Relaxed structures from a DFT study of these cases:
- a 2-atom Al cluster on monolayer WS2
- a single Al adatom on monolayer WS2
- a 3-atom Al cluster on monolayer WS2
- a 4-atom Al cluster on monolayer WS2
- a 5-atom Al cluster on monolayer WS2
- a 6-atom Al cluster on monolayer WS2

They can include metastable forms and reference structures, such as a clean host or a free molecule. Learned potentials proposed many of the starting structures, and made any amorphous part.

A slab (Al6S32W16), relaxed in r2SCAN+rVV10:
54
Lattice="12.6804 0 0 6.3402 10.9816 0 0 0 21.6" pbc="T T F"
S 6.341 9.172 1.939
S 1.606 0.937 1.983
S 4.763 0.916 2.017
S 7.924 0.912 2.024
S 11.072 0.935 2.003
S 6.34 3.637 2.007
S 3.17 3.665 2.022
S 9.509 3.651 2.026
S 12.674 3.659 2.027
S 4.749 6.402 1.991
S 7.931 6.373 1.977
S 11.098 6.393 1.999
S 14.254 6.387 1.994
S 9.531 9.166 1.981
S 12.68 9.161 1.979
S 15.837 9.158 1.996
W 0.016 0.014 3.52
W 6.341 5.477 3.548
W 7.918 8.238 3.488
W 11.11 8.233 3.543
W 14.243 8.222 3.536
W 4.77 8.262 3.517
W 3.163 0.002 3.569
W 1.583 2.741 3.578
W 4.758 2.744 3.581
W 7.917 2.743 3.585
W 11.091 2.744 3.592
W 9.513 5.493 3.573
W 12.675 5.495 3.581
W 15.839 5.508 3.567
W 12.68 10.964 3.576
W 15.847 10.966 3.58
S 1.577 0.895 5.129
S 4.751 0.903 5.14
S 7.926 0.902 5.146
S 11.11 0.88 5.126
S 3.17 3.672 5.134
S 6.336 3.669 5.141
S 9.501 3.669 5.147
S 12.683 3.663 5.145
S 4.788 6.448 5.106
S 7.901 6.443 5.099
S 11.086 6.428 5.139
S 14.265 6.431 5.136
S 9.492 9.12 5.129
S 12.684 9.13 5.13
S 6.395 9.176 5.078
S 15.846 9.114 5.169
Al 5.288 7.359 7.431
Al 7.162 9.505 7.381
Al 15.357 8.458 7.491
Al 7.86 6.791 7.576
Al 9.735 8.807 7.582
Al 17.342 10.103 7.631

A slab (Al6S32W16), relaxed in r2SCAN+rVV10:
54
Lattice="12.6804 0 0 6.3402 10.9816 0 0 0 21.6" pbc="T T F"
S 1.582 0.916 2.006
S 4.758 0.913 2.007
S 7.924 0.911 1.999
S 11.099 0.916 1.987
S 3.173 3.664 2.006
S 6.343 3.66 2.001
S 9.508 3.655 1.993
S 12.682 3.662 1.997
S 4.754 6.406 1.988
S 7.921 6.411 1.992
S 11.1 6.406 1.99
S 14.269 6.407 1.998
S 6.339 9.155 1.998
S 9.509 9.153 1.997
S 12.68 9.153 1.987
S 15.853 9.152 2.023
W 9.509 5.49 3.549
W 9.519 0.013 3.559
W 12.665 0.003 3.56
W 4.759 2.746 3.565
W 7.925 2.745 3.559
W 11.094 2.743 3.554
W 14.262 2.749 3.564
W 3.179 5.501 3.561
W 6.335 5.494 3.556
W 12.676 5.49 3.557
W 4.761 8.221 3.56
W 7.926 8.234 3.557
W 11.096 8.236 3.554
W 14.249 8.238 3.559
W 9.508 10.977 3.564
W 12.684 10.966 3.561
S 1.581 0.915 5.124
S 4.758 0.912 5.125
S 7.938 0.902 5.124
S 11.089 0.922 5.125
S 3.172 3.665 5.126
S 6.343 3.665 5.123
S 9.512 3.668 5.117
S 12.676 3.662 5.121
S 4.761 6.41 5.127
S 7.93 6.4 5.117
S 11.089 6.405 5.116
S 14.269 6.42 5.122
S 6.329 9.147 5.123
S 9.514 9.147 5.121
S 12.679 9.141 5.125
S 15.852 9.153 5.249
Al 15.176 7.622 7.411
Al 17.53 9.341 7.418
Al 14.861 10.515 7.419
Al 16.79 7.852 9.366
Al 14.262 8.996 9.37
Al 16.513 10.617 9.37

A slab (Al6S32W16), relaxed in r2SCAN+rVV10:
54
Lattice="12.6804 0 0 6.3402 10.9816 0 0 0 21.6" pbc="T T F"
S 1.586 0.91 2.009
S 4.755 0.909 2.009
S 7.915 0.909 1.986
S 11.106 0.909 1.987
S 3.171 3.659 1.999
S 6.334 3.665 1.987
S 9.51 3.673 1.987
S 12.688 3.665 1.986
S 4.758 6.408 2.001
S 7.931 6.41 2.01
S 11.091 6.409 2.01
S 14.264 6.407 2
S 15.851 9.144 1.988
S 6.346 9.154 2.009
S 9.51 9.151 2.014
S 12.675 9.153 2.009
W 7.92 2.746 3.533
W 11.099 2.747 3.532
W 15.849 10.978 3.533
W 4.756 2.745 3.561
W 14.263 2.745 3.561
W 3.17 5.49 3.56
W 6.341 5.489 3.562
W 9.509 5.493 3.576
W 12.679 5.489 3.561
W 7.925 8.236 3.575
W 11.092 8.237 3.574
W 14.266 8.237 3.562
W 17.435 8.238 3.562
W 6.342 10.979 3.575
W 9.509 10.979 3.573
W 12.677 10.98 3.575
S 1.587 0.922 5.136
S 4.755 0.922 5.135
S 7.939 0.923 5.119
S 11.082 0.925 5.119
S 9.511 3.643 5.12
S 3.171 3.663 5.123
S 6.346 3.657 5.117
S 12.675 3.657 5.115
S 4.753 6.405 5.124
S 7.919 6.402 5.137
S 11.102 6.404 5.136
S 14.268 6.405 5.123
S 6.334 9.148 5.137
S 12.686 9.147 5.135
S 9.511 9.152 5.141
S 15.851 9.159 5.117
Al 8.056 1.009 7.672
Al 10.977 1.011 7.664
Al 9.52 3.53 7.659
Al 9.524 0.192 9.622
Al 8.082 2.693 9.623
Al 10.969 2.693 9.616

A slab (Al6S32W16), relaxed in r2SCAN+rVV10:
54
Lattice="12.6804 0 0 6.3402 10.9816 0 0 0 21.6" pbc="T T F"
S 1.581 0.93 1.901
S 4.792 0.924 1.979
S 7.921 0.911 2.029
S 11.054 0.926 1.976
S 3.201 3.688 1.984
S 6.362 3.666 2.015
S 9.499 3.663 2.013
S 12.649 3.696 1.961
S 4.754 6.4 2.027
S 7.924 6.375 2.005
S 11.095 6.415 2.025
S 14.273 6.416 2.034
S 6.328 9.105 1.97
S 9.524 9.121 1.973
S 12.695 9.146 2.034
S 15.844 9.144 2.033
W 3.16 0.008 3.476
W 14.244 2.767 3.48
W 7.929 8.219 3.541
W 6.34 10.98 3.458
W 9.511 -0.001 3.586
W 4.771 2.742 3.555
W 7.931 2.742 3.591
W 11.101 2.753 3.555
W 3.173 5.49 3.594
W 6.339 5.489 3.588
W 9.509 5.487 3.582
W 12.681 5.487 3.578
W 4.757 8.23 3.587
W 14.271 8.235 3.608
W 11.097 8.25 3.584
W 12.676 10.974 3.591
S 1.557 0.929 4.997
S 4.694 0.919 5.113
S 11.153 0.897 5.12
S 3.146 3.615 5.119
S 12.697 3.636 5.117
S 6.337 3.653 5.149
S 9.529 3.651 5.147
S 7.93 6.413 5.139
S 11.095 6.409 5.145
S 6.373 9.191 5.109
S 9.462 9.205 5.107
S 7.929 0.912 5.159
S 4.759 6.404 5.167
S 14.265 6.389 5.162
S 12.672 9.155 5.167
S 15.869 9.158 5.165
Al 1.312 1.246 7.319
Al 9.011 9.797 7.527
Al 4.167 0.997 7.633
Al 6.404 9.558 7.556
Al 11.265 0.825 7.686
Al 3.101 3.463 7.713

A slab (Al6S32W16, net moment 2 μB), relaxed in r2SCAN+rVV10:
54
Lattice="12.6804 0 0 6.3402 10.9816 0 0 0 21.6" pbc="T T F"
S 3.174 3.67 1.916
S 1.581 0.884 1.977
S 4.763 0.904 1.981
S 7.936 0.91 2.016
S 11.089 0.91 2.012
S 6.357 3.665 1.994
S 9.506 3.657 2.017
S 12.655 3.666 1.987
S 4.779 6.42 1.998
S 7.936 6.406 2.018
S 11.087 6.404 2.012
S 14.245 6.428 1.97
S 6.337 9.15 2.017
S 9.509 9.132 2.005
S 12.681 9.159 2.013
S 15.859 9.159 2.016
W 1.602 2.749 3.485
W 4.735 2.759 3.515
W 15.831 5.49 3.505
W 6.343 0.013 3.569
W 9.516 -0.001 3.586
W 12.676 0.003 3.571
W 7.923 2.734 3.576
W 11.092 2.738 3.574
W 6.354 5.482 3.571
W 9.513 5.485 3.586
W 12.685 5.496 3.562
W 7.922 8.238 3.582
W 11.096 8.234 3.575
W 14.271 8.236 3.566
W 17.436 8.243 3.58
W 9.517 10.972 3.55
S 3.142 3.677 5.042
S 1.608 0.945 5.113
S 4.721 0.946 5.12
S 12.718 3.646 5.131
S 6.304 3.653 5.135
S 9.514 3.652 5.15
S 4.736 6.373 5.124
S 7.927 6.405 5.148
S 11.108 6.401 5.141
S 14.276 6.394 5.118
S 15.848 9.148 5.147
S 9.515 9.153 5.137
S 12.684 9.154 5.134
S 7.924 0.914 5.153
S 11.104 0.919 5.153
S 6.34 9.16 5.151
Al 2.815 3.901 7.436
Al 1.559 1.329 7.591
Al 4.168 1.556 7.591
Al 4.641 5.819 7.605
Al 5.828 3.532 7.744
Al 12.734 3.564 7.673

A slab (Al6S32W16), relaxed in r2SCAN+rVV10:
54
Lattice="12.6804 0 0 6.3402 10.9816 0 0 0 21.6" pbc="T T F"
S 1.583 0.918 2.004
S 4.754 0.917 1.996
S 7.928 0.913 1.991
S 11.095 0.913 1.996
S 3.167 3.661 1.997
S 6.337 3.659 1.991
S 9.511 3.664 1.992
S 12.681 3.659 1.987
S 4.756 6.407 1.987
S 7.927 6.407 1.996
S 11.097 6.408 1.996
S 14.265 6.405 2.021
S 6.339 9.148 2.004
S 15.853 9.149 1.996
S 9.514 9.151 2.004
S 12.678 9.152 1.986
W 3.173 0.004 3.564
W 9.51 0.002 3.557
W 12.676 0 3.564
W 4.758 2.745 3.557
W 7.925 2.745 3.553
W 11.096 2.747 3.554
W 14.257 2.756 3.561
W 3.184 5.492 3.559
W 6.339 5.49 3.554
W 9.508 5.489 3.557
W 12.674 5.478 3.559
W 4.75 8.223 3.561
W 7.927 8.232 3.564
W 11.11 8.238 3.56
W 14.257 8.249 3.556
W 12.682 10.98 3.553
S 1.583 0.919 5.126
S 4.76 0.915 5.122
S 7.923 0.919 5.119
S 11.093 0.919 5.123
S 3.164 3.675 5.126
S 6.345 3.66 5.119
S 9.508 3.657 5.119
S 12.673 3.665 5.127
S 4.756 6.397 5.128
S 7.923 6.402 5.123
S 11.111 6.404 5.126
S 6.337 9.148 5.126
S 15.841 9.139 5.125
S 9.515 9.151 5.125
S 12.688 9.156 5.126
S 14.264 6.406 5.254
Al 14.793 4.807 7.369
Al 12.612 6.754 7.385
Al 15.371 7.673 7.38
Al 13.215 5.187 9.33
Al 15.842 6.097 9.326
Al 13.744 7.917 9.348

A slab (Al6S32W16), relaxed in r2SCAN+rVV10:
54
Lattice="12.6804 0 0 6.3402 10.9816 0 0 0 21.6" pbc="T T F"
S 1.588 0.912 1.991
S 4.754 0.913 1.996
S 7.922 0.919 2.003
S 11.094 0.917 1.995
S 3.171 3.664 1.991
S 6.34 3.659 1.986
S 9.508 3.66 1.997
S 12.676 3.66 1.991
S 4.756 6.408 1.996
S 7.924 6.405 2.021
S 11.096 6.407 1.987
S 14.267 6.406 1.996
S 9.511 9.149 1.997
S 12.678 9.148 2.004
S 6.339 9.152 1.986
S 15.854 9.151 2.003
W 0.001 -0.001 3.554
W 3.169 0.003 3.557
W 6.336 0.001 3.564
W 9.513 0.004 3.563
W 1.585 2.746 3.553
W 4.756 2.747 3.554
W 11.098 2.745 3.557
W 7.916 2.757 3.561
W 3.168 5.489 3.557
W 6.333 5.478 3.558
W 9.525 5.492 3.559
W 12.679 5.491 3.554
W 4.77 8.238 3.56
W 7.917 8.248 3.558
W 11.091 8.223 3.561
W 14.267 8.232 3.564
S 1.583 0.92 5.12
S 4.753 0.919 5.123
S 7.923 0.92 5.125
S 11.1 0.914 5.123
S 3.167 3.656 5.12
S 6.332 3.665 5.127
S 9.505 3.675 5.126
S 12.685 3.66 5.12
S 4.77 6.404 5.125
S 11.096 6.397 5.128
S 14.263 6.402 5.123
S 9.5 9.139 5.127
S 12.678 9.148 5.126
S 6.347 9.157 5.127
S 15.855 9.151 5.125
S 7.928 6.406 5.259
Al 8.98 7.659 7.33
Al 8.488 4.79 7.395
Al 6.234 6.697 7.408
Al 6.907 5.166 9.347
Al 9.513 6.154 9.318
Al 7.389 7.913 9.328

A slab (Al6S32W16, net moment 2 μB), relaxed in PBEsol:
54
Lattice="12.5852 0 0 6.2926 10.8991 0 0 0 21.4378" pbc="T T F"
S 1.569 0.875 1.942
S 3.154 3.641 1.885
S 14.138 6.381 1.937
S 4.728 0.897 1.953
S 7.876 0.905 1.989
S 11.003 0.902 1.978
S 6.31 3.636 1.965
S 9.431 3.63 1.986
S 12.558 3.641 1.95
S 4.745 6.373 1.965
S 7.876 6.358 1.987
S 11.002 6.357 1.98
S 6.289 9.08 1.983
S 9.438 9.062 1.974
S 12.587 9.091 1.985
S 15.739 9.091 1.986
W 6.295 0.012 3.546
W 12.58 0.003 3.541
W 1.589 2.73 3.454
W 4.7 2.739 3.493
W 11.009 2.717 3.543
W 6.305 5.44 3.545
W 15.712 5.447 3.475
W 12.592 5.454 3.531
W 11.014 8.172 3.549
W 14.164 8.172 3.542
W 9.443 10.89 3.523
W 9.445 0.001 3.561
W 7.863 2.715 3.554
W 9.442 5.444 3.559
W 7.862 8.177 3.555
W 17.305 8.181 3.552
S 3.117 3.648 5.025
S 1.593 0.942 5.086
S 4.681 0.939 5.1
S 7.865 0.907 5.134
S 11.025 0.915 5.131
S 6.253 3.628 5.119
S 9.448 3.625 5.128
S 12.625 3.617 5.101
S 4.697 6.325 5.097
S 14.172 6.338 5.099
S 7.867 6.358 5.126
S 11.028 6.35 5.118
S 6.292 9.093 5.127
S 9.443 9.086 5.115
S 12.59 9.083 5.113
S 15.73 9.078 5.126
Al 2.709 3.925 7.399
Al 1.43 1.319 7.542
Al 4.045 1.565 7.524
Al 12.543 3.57 7.612
Al 4.601 5.783 7.561
Al 5.785 3.482 7.711

A slab (Al6S32W16, net moment 1.7 μB), relaxed in rev-vdW-DF2:
54
Lattice="12.6932 0 0 6.3466 10.9926 0 0 0 21.6218" pbc="T T F"
S 3.177 3.672 1.91
S 1.581 0.887 1.969
S 4.767 0.905 1.972
S 7.944 0.912 2.006
S 11.1 0.911 2.002
S 6.363 3.667 1.981
S 9.514 3.661 2.007
S 12.67 3.67 1.977
S 4.781 6.427 1.986
S 7.944 6.415 2.006
S 11.098 6.413 2.002
S 14.261 6.434 1.962
S 9.519 9.141 1.996
S 6.343 9.159 2.007
S 12.696 9.167 2.006
S 15.874 9.167 2.008
W 1.603 2.754 3.495
W 4.742 2.762 3.52
W 15.846 5.494 3.511
W 6.35 0.012 3.573
W 9.525 0 3.589
W 12.688 0.002 3.574
W 7.93 2.739 3.58
W 11.103 2.74 3.576
W 6.359 5.488 3.57
W 9.523 5.492 3.587
W 12.7 5.503 3.563
W 7.93 8.247 3.585
W 11.108 8.243 3.579
W 14.286 8.242 3.573
W 17.454 8.249 3.584
W 9.524 10.982 3.554
S 1.606 0.944 5.129
S 4.727 0.947 5.133
S 3.15 3.678 5.071
S 6.31 3.659 5.149
S 12.73 3.651 5.141
S 4.741 6.379 5.135
S 14.292 6.397 5.14
S 7.932 0.915 5.17
S 11.114 0.92 5.169
S 9.524 3.658 5.165
S 7.934 6.411 5.162
S 11.12 6.407 5.157
S 6.346 9.169 5.168
S 9.524 9.163 5.154
S 12.698 9.164 5.153
S 15.865 9.157 5.165
Al 2.811 3.932 7.49
Al 4.157 1.558 7.624
Al 1.507 1.226 7.657
Al 12.723 3.523 7.729
Al 4.711 5.845 7.703
Al 5.939 3.492 7.819

A slab (Al6S32W16), relaxed in PBEsol:
54
Lattice="12.5852 0 0 6.2926 10.8991 0 0 0 21.4378" pbc="T T F"
S 1.573 0.911 1.972
S 4.72 0.909 1.966
S 7.866 0.904 1.961
S 11.011 0.908 1.966
S 3.144 3.632 1.961
S 6.288 3.636 1.962
S 9.442 3.636 1.961
S 12.587 3.635 1.958
S 4.72 6.359 1.958
S 7.865 6.356 1.967
S 11.015 6.358 1.962
S 14.156 6.356 1.987
S 6.289 9.081 1.972
S 9.442 9.081 1.972
S 12.584 9.082 1.956
S 15.734 9.082 1.959
W 3.15 0.002 3.536
W 9.438 0 3.53
W 12.581 0.002 3.536
W 4.719 2.726 3.53
W 7.866 2.725 3.526
W 11.014 2.728 3.529
W 14.155 2.737 3.533
W 3.157 5.446 3.53
W 6.29 5.45 3.531
W 9.44 5.449 3.53
W 12.577 5.441 3.535
W 7.866 8.169 3.536
W 11.024 8.171 3.532
W 14.156 8.186 3.528
W 17.295 8.166 3.532
W 12.587 10.896 3.529
S 1.573 0.913 5.101
S 4.724 0.909 5.1
S 7.865 0.913 5.097
S 11.009 0.912 5.099
S 3.14 3.648 5.107
S 6.297 3.631 5.098
S 9.436 3.63 5.097
S 12.588 3.643 5.111
S 4.705 6.355 5.111
S 7.865 6.354 5.1
S 11.026 6.357 5.108
S 6.288 9.079 5.101
S 9.444 9.08 5.101
S 12.595 9.071 5.109
S 15.721 9.069 5.107
S 14.162 6.36 5.219
Al 14.292 4.654 7.31
Al 12.62 7.107 7.284
Al 15.576 7.312 7.287
Al 14.031 7.972 9.246
Al 12.836 5.481 9.258
Al 15.601 5.697 9.274

A slab (Al6S32W16), relaxed in rev-vdW-DF2:
54
Lattice="12.6932 0 0 6.3466 10.9926 0 0 0 21.6218" pbc="T T F"
S 1.586 0.918 1.995
S 4.76 0.915 1.988
S 7.934 0.913 1.983
S 11.107 0.916 1.988
S 3.171 3.665 1.986
S 6.344 3.665 1.983
S 9.522 3.666 1.983
S 12.694 3.665 1.98
S 4.759 6.413 1.979
S 7.933 6.413 1.987
S 11.108 6.414 1.985
S 14.28 6.412 2.008
S 6.345 9.159 1.995
S 9.523 9.16 1.995
S 12.693 9.16 1.98
S 15.868 9.158 1.986
W 3.177 0.002 3.568
W 9.519 0.003 3.56
W 12.689 0.002 3.568
W 4.762 2.748 3.559
W 7.933 2.748 3.558
W 11.108 2.751 3.559
W 14.274 2.759 3.564
W 3.185 5.496 3.563
W 6.344 5.496 3.559
W 9.518 5.495 3.559
W 12.687 5.486 3.563
W 4.754 8.234 3.563
W 7.934 8.24 3.567
W 11.119 8.244 3.564
W 14.274 8.255 3.563
W 12.695 10.99 3.56
S 1.586 0.921 5.142
S 4.765 0.917 5.14
S 7.932 0.919 5.137
S 11.104 0.92 5.14
S 3.17 3.675 5.141
S 6.35 3.664 5.137
S 9.518 3.662 5.137
S 12.692 3.672 5.147
S 4.755 6.407 5.147
S 7.931 6.408 5.139
S 11.117 6.409 5.141
S 6.343 9.157 5.142
S 9.524 9.158 5.142
S 12.701 9.158 5.147
S 15.858 9.152 5.141
S 14.279 6.413 5.247
Al 14.598 4.713 7.446
Al 12.643 6.998 7.445
Al 15.606 7.546 7.443
Al 13.054 5.353 9.406
Al 15.825 5.892 9.4
Al 13.971 8.027 9.4
